Relaxed point defects in HfSn3O8 (Pmn21)

Each is one defect in a periodic cell, named by the atoms that it adds and removes. Nearby atoms may have rearranged, and its site needn't be the most stable one. Unless it was free, the lattice is the bulk crystal's, which may come from another functional.

One Hf vacancy (Hf11O96Sn36, charge -4), loosely relaxed in r2SCAN:
143
Lattice="0 0 9.5651 9.614 0 0 0 19.1208 0" pbc="T T T"
Sn 0.001 5.963 0.001
Sn 0.001 10.75 0.006
Sn 3.206 10.751 0.006
Sn 6.409 10.751 0.005
Sn 0.001 15.53 0.013
Sn 3.208 15.51 0.021
Sn 6.407 15.51 0.022
O 4.807 0.295 0.95
O 1.621 5.13 0.94
O 4.807 5.114 0.938
O 7.994 5.13 0.939
O 1.603 9.813 0.921
O 4.807 9.818 0.923
O 8.012 9.813 0.921
O 1.597 14.523 0.914
O 4.807 14.502 0.901
O 8.017 14.523 0.914
O 1.818 0.208 1.049
O 7.796 0.204 1.046
O 3.222 2.739 1.439
O 6.394 2.738 1.44
O 0 2.789 1.445
O 0 7.456 1.465
O 3.207 7.469 1.462
O 6.408 7.469 1.462
O 0 12.163 1.497
O 3.203 12.164 1.496
O 6.412 12.164 1.496
O 0 16.932 1.474
O 3.227 16.894 1.496
O 6.386 16.894 1.497
Sn 1.575 3.564 2.346
Sn 8.04 3.565 2.346
Hf 4.807 17.98 2.335
Sn 4.808 3.603 2.384
Sn 1.602 8.359 2.394
Sn 4.808 8.366 2.395
Sn 8.013 8.359 2.394
Sn 1.602 13.134 2.407
Sn 4.807 13.13 2.408
Sn 8.013 13.134 2.407
Hf 1.601 17.969 2.352
Hf 8.014 17.968 2.352
O 0.001 4.593 3.341
O 3.191 4.557 3.304
O 6.424 4.558 3.304
O 0.001 9.318 3.307
O 3.205 9.321 3.307
O 6.41 9.321 3.307
O 0.001 14.02 3.34
O 3.206 14.022 3.337
O 6.409 14.022 3.337
O 0 18.793 3.382
O 3.229 18.757 3.422
O 6.386 18.757 3.421
O 1.613 2.118 3.831
O 4.807 2.105 3.796
O 8.002 2.118 3.832
O 1.604 16.376 3.836
O 4.807 16.393 3.829
O 8.011 16.375 3.836
O 4.808 6.945 3.868
O 1.612 6.965 3.888
O 8.003 6.964 3.887
O 1.602 11.671 3.871
O 4.808 11.671 3.871
O 8.013 11.671 3.871
Hf 0.001 1.21 4.775
Hf 3.205 1.202 4.777
Hf 6.41 1.202 4.777
Sn 0.001 5.984 4.792
Sn 3.207 5.963 4.783
Sn 6.408 5.963 4.784
Sn 0.001 10.748 4.791
Sn 3.205 10.749 4.79
Sn 6.41 10.749 4.79
Sn 0 15.529 4.788
Sn 3.207 15.544 4.781
Sn 6.407 15.544 4.781
O 1.606 0.311 5.738
O 8.009 0.311 5.738
O 1.605 5.113 5.734
O 4.807 5.093 5.71
O 8.01 5.112 5.734
O 1.603 9.814 5.703
O 4.807 9.816 5.701
O 8.011 9.814 5.703
O 1.607 14.529 5.7
O 4.807 14.535 5.697
O 8.007 14.529 5.7
O 4.807 0.32 5.76
O 3.231 2.774 6.125
O 6.383 2.774 6.125
O 0 2.755 6.156
O 0 7.47 6.24
O 3.208 7.464 6.241
O 6.407 7.464 6.241
O -0.001 16.946 6.224
O 3.209 16.953 6.238
O 6.404 16.952 6.239
O 0 12.165 6.28
O 3.205 12.165 6.278
O 6.41 12.165 6.279
Sn 1.604 3.604 7.168
Sn 4.808 3.581 7.194
Sn 8.011 3.603 7.168
Sn 1.603 8.366 7.174
Sn 4.807 8.37 7.17
Sn 8.012 8.366 7.174
Sn 1.602 13.14 7.182
Sn 4.807 13.138 7.179
Sn 8.013 13.139 7.182
Hf 4.806 17.914 7.167
Hf 1.562 17.975 7.231
Hf 8.052 17.975 7.232
O 0 4.621 8.046
O 3.229 4.66 8.027
O 6.387 4.66 8.027
O 0.001 9.332 8.079
O 3.204 9.331 8.08
O 6.411 9.331 8.08
O 0 14.036 8.12
O 3.206 14.029 8.12
O 6.409 14.029 8.12
O 0 18.711 8.091
O 3.226 18.782 8.118
O 6.388 18.782 8.117
O 1.81 2.216 8.503
O 7.804 2.214 8.502
O 4.807 2.15 8.604
O 1.614 16.383 8.627
O 4.808 16.388 8.628
O 8.001 16.383 8.628
O 1.596 6.978 8.667
O 4.807 7.004 8.684
O 8.019 6.978 8.667
O 1.603 11.68 8.654
O 4.807 11.678 8.651
O 8.013 11.68 8.654
Hf 3.095 1.222 9.539
Hf 6.519 1.222 9.538
Sn 3.208 5.996 9.553
Sn 6.406 5.996 9.553

One Hf vacancy (Hf11O96Sn36, charge -3, atomic moments summing to 0.8 μB), loosely relaxed in r2SCAN:
143
Lattice="0 0 9.5651 9.614 0 0 0 19.1208 0" pbc="T T T"
Sn 0.001 10.753 0.005
Sn 3.206 10.753 0.004
Sn 6.408 10.753 0.004
Sn 0 15.524 0.012
Sn 3.208 15.508 0.017
Sn 6.407 15.508 0.018
O 1.607 5.104 0.929
O 4.807 5.104 0.934
O 8.007 5.104 0.929
O 1.602 9.813 0.918
O 4.807 9.814 0.919
O 8.012 9.813 0.918
O 1.599 14.534 0.918
O 4.807 14.519 0.909
O 8.016 14.534 0.918
O 4.806 0.296 0.954
O 1.811 0.228 1.059
O 7.805 0.231 1.062
O 0.001 2.733 1.431
O 3.221 2.733 1.442
O 6.394 2.733 1.443
O 0 7.454 1.469
O 3.203 7.458 1.466
O 6.411 7.458 1.467
O 0 12.168 1.494
O 3.204 12.169 1.493
O 6.411 12.169 1.493
O 0 16.945 1.47
O 3.218 16.914 1.485
O 6.395 16.915 1.485
Hf 4.807 17.963 2.345
Sn 1.594 3.577 2.357
Sn 4.807 3.608 2.386
Sn 8.021 3.577 2.357
Sn 1.602 8.37 2.393
Sn 4.807 8.368 2.392
Sn 8.013 8.369 2.393
Sn 1.602 13.133 2.405
Sn 4.807 13.13 2.407
Sn 8.012 13.133 2.405
Hf 1.6 17.948 2.37
Hf 8.016 17.947 2.371
O 0.001 4.573 3.319
O 3.195 4.559 3.309
O 6.42 4.56 3.308
O 0.001 9.316 3.309
O 3.207 9.316 3.308
O 6.409 9.316 3.307
O 0 14.026 3.336
O 3.206 14.029 3.333
O 6.409 14.029 3.334
O 0.001 18.796 3.377
O 3.227 18.766 3.412
O 6.388 18.767 3.411
O 1.601 2.122 3.821
O 4.807 2.119 3.808
O 8.014 2.12 3.82
O 1.604 16.384 3.839
O 4.808 16.398 3.828
O 8.011 16.383 3.839
O 4.808 6.942 3.865
O 1.61 6.955 3.875
O 8.005 6.955 3.875
O 1.603 11.671 3.869
O 4.807 11.672 3.869
O 8.012 11.671 3.869
Hf 0.001 1.202 4.794
Hf 3.206 1.199 4.776
Hf 6.409 1.199 4.777
Sn 0.001 5.99 4.775
Sn 3.208 5.975 4.784
Sn 6.407 5.975 4.784
Sn 3.206 10.75 4.789
Sn 6.409 10.75 4.789
Sn 0 10.751 4.79
Sn 0 15.519 4.792
Sn 3.208 15.535 4.785
Sn 6.406 15.535 4.785
O 1.609 0.312 5.734
O 8.006 0.312 5.734
O 1.6 5.104 5.718
O 4.807 5.082 5.706
O 8.015 5.103 5.718
O 1.603 9.812 5.699
O 4.807 9.812 5.7
O 8.012 9.812 5.699
O 1.607 14.534 5.701
O 4.807 14.538 5.699
O 8.007 14.534 5.701
O 4.807 0.321 5.753
O 0.001 2.749 6.173
O 3.22 2.757 6.151
O 6.394 2.757 6.152
O 0 7.46 6.241
O 3.207 7.458 6.245
O 6.407 7.458 6.245
O -0.001 16.95 6.218
O 3.211 16.958 6.233
O 6.402 16.958 6.233
O 0 12.169 6.277
O 3.204 12.167 6.277
O 6.41 12.167 6.277
Sn 1.602 3.622 7.166
Sn 4.808 3.589 7.195
Sn 8.014 3.621 7.166
Sn 1.602 8.371 7.172
Sn 4.807 8.374 7.174
Sn 8.013 8.371 7.172
Sn 1.602 13.137 7.181
Sn 4.807 13.134 7.178
Sn 8.012 13.137 7.181
Hf 4.807 17.906 7.164
Hf 1.561 17.964 7.229
Hf 8.052 17.965 7.229
O 3.224 4.651 8.034
O 6.393 4.65 8.034
O 0.001 4.613 8.059
O 0.001 9.325 8.083
O 3.203 9.326 8.083
O 6.412 9.326 8.083
O 0.001 14.04 8.116
O 3.207 14.033 8.117
O 6.408 14.033 8.117
O 0 18.723 8.081
O 3.223 18.794 8.116
O 6.391 18.792 8.117
O 1.805 2.224 8.52
O 7.81 2.222 8.521
O 4.808 2.154 8.609
O 4.807 11.678 8.65
O 1.613 16.391 8.631
O 4.807 16.401 8.632
O 8.003 16.391 8.631
O 1.6 6.971 8.663
O 4.807 6.991 8.679
O 8.015 6.971 8.663
O 1.602 11.68 8.652
O 8.012 11.68 8.652
Hf 3.117 1.21 9.544
Hf 6.497 1.209 9.544
Sn 0.001 5.989 9.561
Sn 3.207 5.997 9.556
Sn 6.407 5.997 9.556

One Sn vacancy (Hf12O96Sn35, charge -4), loosely relaxed in r2SCAN:
143
Lattice="0 0 9.5651 9.614 0 0 0 19.1208 0" pbc="T T T"
Sn 0.001 5.998 0.002
Sn 3.205 5.994 0.004
Sn 6.41 5.994 0.004
Sn 3.208 10.748 0.014
Sn 6.407 10.748 0.014
Sn 0.001 10.783 0.011
Sn 3.148 15.484 0.031
Sn 6.469 15.484 0.03
O 1.626 0.332 0.93
O 4.807 0.335 0.929
O 7.989 0.332 0.93
O 1.601 5.064 0.922
O 4.808 5.068 0.925
O 8.014 5.064 0.922
O 1.599 9.774 0.907
O 4.808 9.751 0.893
O 8.017 9.774 0.907
O 4.808 14.564 0.943
O 1.734 14.549 1.02
O 7.884 14.543 1.013
O 0.001 2.696 1.448
O 3.206 2.715 1.44
O 6.409 2.715 1.44
O 3.245 17.025 1.446
O 6.372 17.024 1.447
O 0.001 17.123 1.426
O 0 7.42 1.492
O 3.204 7.42 1.491
O 6.411 7.42 1.491
O 0.001 12.13 1.524
O 3.234 12.104 1.528
O 6.382 12.102 1.529
Hf 1.561 17.829 2.306
Hf 8.056 17.83 2.306
Sn 1.602 3.598 2.395
Sn 4.808 3.601 2.397
Sn 8.014 3.598 2.395
Sn 1.603 8.381 2.399
Sn 4.808 8.375 2.403
Sn 8.012 8.381 2.399
Sn 4.808 13.135 2.393
Sn 1.606 13.168 2.37
Sn 8.011 13.168 2.369
Hf 4.808 17.934 2.395
O 0.001 4.58 3.3
O 3.205 4.579 3.303
O 6.411 4.579 3.303
O 0.001 9.283 3.324
O 3.209 9.285 3.329
O 6.406 9.285 3.329
O 0.002 18.857 3.337
O 3.201 18.864 3.324
O 6.415 18.864 3.324
O 0.001 13.979 3.403
O 3.236 13.974 3.417
O 6.381 13.976 3.415
O 1.605 2.179 3.846
O 4.808 2.174 3.845
O 8.011 2.179 3.846
O 1.615 11.645 3.818
O 8.001 11.645 3.818
O 1.601 16.409 3.815
O 4.808 16.413 3.805
O 8.015 16.409 3.815
O 1.603 6.936 3.872
O 4.808 6.933 3.874
O 8.013 6.936 3.872
O 4.808 11.647 3.863
Hf 0.001 1.156 4.772
Hf 3.201 1.157 4.777
Hf 6.415 1.157 4.778
Sn 0.001 5.996 4.785
Sn 3.204 5.996 4.785
Sn 6.411 5.996 4.785
Sn 0.001 10.785 4.754
Sn 3.2 10.781 4.786
Sn 6.416 10.781 4.786
Sn 0.001 15.494 4.788
Sn 3.21 15.513 4.777
Sn 6.406 15.514 4.777
O 1.604 0.341 5.726
O 4.808 0.323 5.721
O 8.012 0.34 5.726
O 1.603 5.073 5.705
O 4.808 5.075 5.706
O 8.012 5.073 5.705
O 1.604 9.789 5.676
O 4.808 9.807 5.704
O 8.011 9.788 5.676
O 1.621 14.601 5.718
O 4.808 14.612 5.75
O 7.994 14.601 5.718
O 3.235 17.06 6.124
O 6.381 17.059 6.124
O 0.001 2.718 6.226
O 3.207 2.714 6.233
O 6.409 2.714 6.233
O 0 12.153 6.226
O 0.001 17.011 6.175
O 0.001 7.43 6.266
O 3.204 7.43 6.263
O 6.411 7.43 6.263
O 3.187 12.188 6.267
O 6.429 12.188 6.267
Sn 1.6 3.604 7.169
Sn 4.808 3.613 7.166
Sn 8.016 3.604 7.169
Sn 1.6 8.392 7.174
Sn 4.808 8.382 7.174
Sn 8.015 8.392 7.174
Sn 4.808 13.127 7.177
Sn 1.571 13.179 7.225
Sn 8.044 13.18 7.225
Hf 1.604 17.839 7.212
Hf 8.012 17.839 7.212
Hf 4.808 17.854 7.201
O 0.001 4.582 8.083
O 3.202 4.578 8.085
O 6.414 4.578 8.085
O 0.001 9.296 8.107
O 3.207 9.283 8.104
O 6.41 9.282 8.105
O 0.001 13.989 8.092
O 3.227 13.999 8.121
O 6.388 14 8.12
O 0.001 18.864 8.096
O 3.237 18.926 8.05
O 6.379 18.926 8.05
O 1.86 16.531 8.531
O 7.756 16.532 8.532
O 1.589 2.178 8.63
O 4.807 2.208 8.641
O 8.026 2.178 8.63
O 1.619 11.621 8.634
O 4.808 11.626 8.627
O 7.997 11.621 8.634
O 4.808 16.414 8.626
O 1.604 6.94 8.653
O 4.808 6.932 8.65
O 8.012 6.939 8.653
Hf 3.206 1.198 9.53
Hf 6.409 1.198 9.53
Hf 0.001 1.158 9.558

One Sn vacancy (Hf12O96Sn35, charge -3, atomic moments summing to 0.8 μB), loosely relaxed in r2SCAN:
143
Lattice="0 0 9.5651 9.614 0 0 0 19.1208 0" pbc="T T T"
Sn 0 5.995 0.005
Sn 3.205 5.991 0.006
Sn 6.409 5.992 0.006
Sn 3.208 10.743 0.01
Sn 6.408 10.743 0.011
Sn 0.001 10.755 0.012
Sn 3.172 15.507 0.007
Sn 6.461 15.504 0.013
O 1.623 0.323 0.928
O 4.807 0.318 0.925
O 7.99 0.324 0.929
O 1.601 5.065 0.924
O 4.807 5.068 0.927
O 8.013 5.065 0.924
O 1.602 9.785 0.915
O 4.807 9.769 0.903
O 8.013 9.785 0.915
O 4.811 14.567 0.931
O 7.921 14.534 0.984
O 1.729 14.554 1.019
O 0 2.693 1.448
O 3.206 2.708 1.443
O 6.408 2.709 1.442
O 3.237 17.002 1.449
O 9.613 17.103 1.445
O 0 7.428 1.488
O 3.203 7.427 1.488
O 6.411 7.427 1.488
O 0.003 12.143 1.505
O 3.224 12.123 1.515
O 6.391 12.122 1.515
O 6.381 17 1.453
Hf 1.558 17.841 2.309
Hf 8.058 17.846 2.313
Sn 1.601 3.601 2.395
Sn 4.807 3.605 2.398
Sn 8.014 3.601 2.394
Sn 1.602 8.375 2.403
Sn 4.807 8.371 2.402
Sn 8.012 8.375 2.403
Sn 1.601 13.134 2.386
Sn 4.809 13.136 2.384
Sn 8.013 13.142 2.381
Hf 4.808 17.935 2.397
O 0 4.576 3.301
O 3.204 4.575 3.304
O 6.411 4.575 3.304
O 0.001 9.295 3.324
O 3.208 9.293 3.325
O 6.406 9.294 3.325
O 0.003 18.852 3.342
O 3.205 18.851 3.326
O 6.41 18.853 3.327
O 0.002 13.987 3.386
O 3.22 14.001 3.381
O 6.394 13.996 3.386
O 1.603 2.171 3.842
O 4.807 2.167 3.84
O 8.012 2.171 3.842
O 1.61 11.651 3.841
O 8.007 11.653 3.836
O 1.602 16.403 3.815
O 4.807 16.405 3.806
O 8.013 16.401 3.814
O 1.602 6.937 3.876
O 4.807 6.935 3.875
O 8.012 6.938 3.876
O 4.806 11.664 3.865
Hf 0.001 1.163 4.777
Hf 3.198 1.166 4.772
Hf 6.416 1.168 4.773
Sn 0 5.992 4.786
Sn 3.204 5.994 4.785
Sn 6.409 5.994 4.785
Sn -0.001 10.773 4.775
Sn 3.204 10.766 4.788
Sn 6.411 10.771 4.786
Sn 0.001 15.504 4.779
Sn 3.209 15.519 4.779
Sn 6.406 15.516 4.78
O 1.605 0.331 5.724
O 4.806 0.32 5.718
O 8.009 0.332 5.721
O 1.603 5.073 5.707
O 4.807 5.075 5.706
O 8.011 5.073 5.706
O 1.602 9.802 5.693
O 4.808 9.813 5.709
O 8.011 9.802 5.692
O 1.611 14.59 5.721
O 4.806 14.594 5.736
O 8.006 14.59 5.724
O 3.232 17.049 6.133
O 6.382 17.049 6.131
O 0 2.713 6.229
O 3.205 2.708 6.233
O 6.409 2.709 6.233
O 0 12.175 6.246
O 0.002 17.007 6.176
O 0 7.435 6.262
O 3.205 7.436 6.261
O 6.409 7.436 6.261
O 3.194 12.188 6.263
O 6.424 12.189 6.263
Sn 1.6 3.606 7.17
Sn 4.807 3.613 7.166
Sn 8.014 3.607 7.17
Sn 1.6 8.38 7.176
Sn 4.807 8.376 7.178
Sn 8.014 8.38 7.175
Sn 4.81 13.122 7.179
Sn 1.592 13.161 7.214
Sn 8.026 13.163 7.219
Hf 1.601 17.851 7.208
Hf 4.809 17.881 7.185
Hf 8.014 17.852 7.208
O 0 4.577 8.086
O 3.202 4.574 8.087
O 6.412 4.574 8.087
O 0.001 9.297 8.102
O 3.204 9.291 8.1
O 6.411 9.291 8.101
O 0.005 14.037 8.101
O 3.224 14.002 8.126
O 6.393 14.005 8.125
O 0.001 18.858 8.096
O 3.23 18.91 8.059
O 6.384 18.914 8.056
O 1.838 16.511 8.53
O 7.779 16.517 8.526
O 1.591 2.171 8.628
O 4.806 2.196 8.636
O 8.024 2.171 8.628
O 1.608 11.642 8.645
O 4.808 11.637 8.634
O 8.008 11.64 8.644
O 4.813 16.421 8.612
O 1.603 6.939 8.656
O 4.807 6.935 8.655
O 8.011 6.939 8.656
Hf 3.205 1.203 9.534
Hf 6.409 1.204 9.533
Hf 0 1.167 9.556

One interstitial O atom (Hf12O97Sn36, charge -2), loosely relaxed in r2SCAN:
145
Lattice="0 0 9.5651 9.614 0 0 0 19.1208 0" pbc="T T T"
Hf 6.414 1.145 0.037
Hf 9.6 1.144 0.037
Sn 3.202 5.963 0.03
Sn 3.202 10.733 -0.001
Sn 6.407 10.731 0.008
Sn 9.607 10.73 0.008
Sn 3.202 15.477 0.006
O 1.654 0.249 0.857
O 4.745 0.246 0.852
O 1.596 5.042 0.946
O 4.806 5.041 0.947
O 8.007 5.049 0.95
O 1.601 9.806 0.929
O 4.801 9.806 0.93
O 8.007 9.792 0.923
O 1.571 14.575 0.922
O 4.831 14.575 0.922
O 8.008 14.565 0.895
O 8.007 0.277 0.994
O 3.198 16.94 1.412
O 0.013 2.666 1.465
O 3.201 2.673 1.45
O 6.389 2.665 1.467
O -0.001 7.42 1.452
O 3.201 7.433 1.473
O 6.403 7.42 1.452
O 3.201 12.192 1.455
O 6.411 12.174 1.472
O 9.605 12.174 1.472
O 6.451 17.004 1.492
O 9.563 17.005 1.49
Hf 1.601 17.894 2.327
Hf 4.797 17.894 2.326
Sn 1.597 3.568 2.429
Sn 4.804 3.567 2.43
Sn 8.009 3.575 2.398
Sn 1.59 8.349 2.393
Sn 4.813 8.348 2.394
Sn 8.009 8.325 2.389
Sn 1.595 13.125 2.379
Sn 4.807 13.124 2.379
Sn 8.009 13.144 2.382
Hf 8.004 18.041 2.664
O 0.168 18.989 3.163
O 6.228 18.994 3.156
O 3.201 4.548 3.32
O 6.407 4.543 3.314
O 9.61 4.544 3.314
O 3.202 9.28 3.318
O 6.413 9.29 3.307
O 9.604 9.29 3.307
O 0.007 14.007 3.339
O 3.201 14.043 3.308
O 6.396 14.007 3.338
O 3.2 18.797 3.324
O 8.008 16.262 3.739
O 8.009 2.128 3.825
O 1.592 16.412 3.828
O 4.812 16.413 3.828
O 1.604 2.127 3.87
O 4.799 2.127 3.873
O 1.581 6.92 3.864
O 4.82 6.92 3.864
O 8.007 6.909 3.881
O 1.604 11.659 3.852
O 4.798 11.659 3.851
O 8.007 11.668 3.852
Hf 6.478 1.128 4.836
Hf 9.533 1.126 4.837
Hf 3.199 1.188 4.756
Sn 6.411 5.946 4.81
Sn 9.602 5.945 4.81
Sn 3.201 6.01 4.768
Sn 3.202 10.732 4.788
Sn 6.408 10.744 4.78
Sn 9.606 10.744 4.78
Sn 3.202 15.515 4.77
Sn 6.405 15.489 4.786
Sn 9.611 15.49 4.786
O 8.001 18.66 4.76
O 1.578 0.262 5.726
O 4.823 0.259 5.724
O 8.006 5.036 5.732
O 1.63 5.124 5.743
O 4.77 5.122 5.742
O 1.591 9.812 5.713
O 4.81 9.812 5.715
O 8.007 9.807 5.71
O 1.607 14.553 5.703
O 4.795 14.552 5.702
O 8.008 14.551 5.715
O 0.101 2.817 6.099
O 6.3 2.813 6.104
O 3.201 7.473 6.234
O 0.009 16.967 6.213
O 3.2 16.954 6.227
O 6.39 16.964 6.216
O 3.2 2.67 6.256
O 6.408 7.436 6.254
O 9.607 7.436 6.253
O 3.201 12.177 6.264
O 6.413 12.185 6.263
O 9.603 12.185 6.263
O 8.012 1.064 6.363
Hf 8.005 18.12 6.926
Sn 8.009 3.407 7.109
Sn 1.603 3.622 7.173
Sn 4.798 3.622 7.174
Sn 1.595 8.348 7.181
Sn 4.805 8.347 7.182
Sn 8.009 8.347 7.182
Sn 1.592 13.123 7.18
Sn 4.811 13.121 7.181
Sn 8.008 13.146 7.206
Hf 1.591 17.903 7.172
Hf 4.807 17.903 7.172
O 3.201 4.529 8.131
O 6.434 4.505 8.087
O 9.582 4.504 8.087
O 3.201 9.283 8.107
O 6.405 9.288 8.102
O 9.612 9.289 8.101
O 3.202 14.032 8.106
O 0.005 14.063 8.113
O 6.397 14.063 8.113
O 3.199 18.844 8.063
O 6.407 18.808 8.101
O 9.607 18.805 8.102
O 1.556 2.134 8.603
O 4.843 2.136 8.606
O 1.602 6.898 8.648
O 4.8 6.897 8.648
O 1.596 11.66 8.644
O 4.806 11.66 8.644
O 8.007 11.662 8.647
O 1.611 16.43 8.634
O 4.791 16.432 8.637
O 8.007 16.486 8.55
O 8.007 2.162 8.745
O 8.008 6.916 8.661
Hf 3.2 1.241 9.495
Sn 6.409 5.932 9.55
Sn 9.605 5.932 9.549
Sn 6.441 15.596 9.56
Sn 9.574 15.597 9.561

One interstitial O atom (Hf12O97Sn36, charge -1, atomic moments summing to 0.9 μB), loosely relaxed in r2SCAN:
145
Lattice="0 0 9.5651 9.614 0 0 0 19.1208 0" pbc="T T T"
Hf 6.407 1.166 0.001
Hf 9.609 1.165 0.002
Sn 3.201 5.965 0.023
Sn 6.405 5.957 0.009
Sn 9.608 5.957 0.009
Sn 9.608 10.736 -0.001
Sn 3.201 15.475 0.008
Sn 6.424 15.563 0.002
Sn 9.587 15.563 0.002
O 1.635 0.259 0.862
O 4.765 0.259 0.86
O 1.599 5.04 0.947
O 4.802 5.039 0.948
O 8.007 5.041 0.946
O 1.6 9.814 0.925
O 4.801 9.814 0.925
O 8.007 9.805 0.923
O 1.576 14.575 0.93
O 4.823 14.574 0.93
O 8.006 14.566 0.901
O 8.007 0.292 0.954
O 3.2 16.949 1.413
O 0.004 2.661 1.456
O 3.201 2.66 1.462
O 6.399 2.661 1.457
O 3.2 7.436 1.47
O 6.404 7.432 1.463
O 9.611 7.432 1.463
O 3.2 12.196 1.455
O 6.407 12.179 1.468
O 9.608 12.179 1.468
O 6.456 17.006 1.467
O 9.558 17.006 1.467
Hf 1.603 17.896 2.327
Hf 4.799 17.896 2.326
Sn 1.595 3.572 2.422
Sn 4.807 3.571 2.423
Sn 8.009 3.57 2.406
Sn 1.595 8.362 2.39
Sn 4.806 8.362 2.39
Sn 8.009 8.351 2.391
Sn 1.595 13.121 2.385
Sn 4.805 13.119 2.385
Sn 8.009 13.127 2.379
Hf 8.007 18.028 2.555
O 0.13 18.957 3.177
O 6.269 18.958 3.176
O 3.202 4.527 3.329
O 6.41 4.53 3.323
O 9.607 4.531 3.322
O 3.201 9.289 3.318
O 6.408 9.294 3.313
O 9.608 9.294 3.313
O 6.405 14.031 3.318
O 9.611 14.032 3.319
O 3.201 14.051 3.303
O 3.2 18.812 3.308
O 8.008 2.104 3.841
O 1.592 16.428 3.827
O 4.811 16.428 3.826
O 8.008 16.358 3.79
O 1.589 2.122 3.873
O 4.813 2.121 3.874
O 1.591 6.918 3.853
O 4.809 6.919 3.853
O 8.007 6.915 3.864
O 1.601 11.667 3.858
O 4.8 11.666 3.858
O 8.007 11.669 3.855
Hf 6.444 1.14 4.826
Hf 9.572 1.14 4.826
Hf 3.2 1.184 4.757
Sn 3.201 6 4.77
Sn 6.404 5.973 4.787
Sn 9.609 5.973 4.788
Sn 3.201 10.735 4.79
Sn 6.407 10.742 4.786
Sn 9.607 10.743 4.786
Sn 0 15.492 4.777
Sn 3.202 15.513 4.766
Sn 6.402 15.491 4.777
O 8.006 18.686 4.904
O 1.585 0.257 5.724
O 4.816 0.257 5.724
O 1.615 5.099 5.721
O 4.785 5.098 5.722
O 8.007 5.077 5.721
O 1.594 9.813 5.714
O 4.807 9.812 5.716
O 8.007 9.808 5.713
O 1.607 14.553 5.692
O 4.796 14.552 5.691
O 8.008 14.559 5.703
O 3.2 2.669 6.24
O 0.042 2.78 6.159
O 6.36 2.78 6.16
O 6.404 7.437 6.25
O 9.61 7.437 6.249
O 3.2 7.455 6.24
O 0.023 16.934 6.24
O 6.376 16.934 6.239
O 3.201 16.953 6.227
O 8.009 0.898 6.326
O 3.201 12.182 6.26
O 6.412 12.192 6.258
O 9.604 12.191 6.258
Hf 8.007 17.97 7.04
Sn 8.009 3.572 7.15
Sn 1.602 3.619 7.163
Sn 4.799 3.619 7.163
Sn 4.803 8.349 7.183
Sn 8.008 8.348 7.181
Sn 1.597 8.35 7.182
Sn 1.594 13.124 7.174
Sn 4.808 13.123 7.173
Sn 8.009 13.142 7.193
Hf 1.6 17.892 7.181
Hf 4.8 17.892 7.181
O 3.201 4.528 8.117
O 6.413 4.534 8.101
O 9.603 4.535 8.101
O 3.201 9.285 8.103
O 6.405 9.285 8.101
O 9.61 9.286 8.101
O 3.201 14.041 8.1
O 0.003 14.067 8.104
O 6.399 14.067 8.104
O -0.001 18.783 8.117
O 3.2 18.838 8.075
O 6.402 18.785 8.117
O 1.57 2.136 8.595
O 4.83 2.137 8.595
O 8.008 2.135 8.631
O 1.596 11.667 8.64
O 4.806 11.668 8.639
O 8.007 11.67 8.643
O 1.61 16.428 8.643
O 4.79 16.43 8.643
O 8.006 16.459 8.568
O 1.601 6.902 8.653
O 4.8 6.901 8.653
O 8.007 6.91 8.66
Hf 3.201 1.231 9.51
Sn 3.202 10.74 9.559
Sn 6.405 10.736 9.564
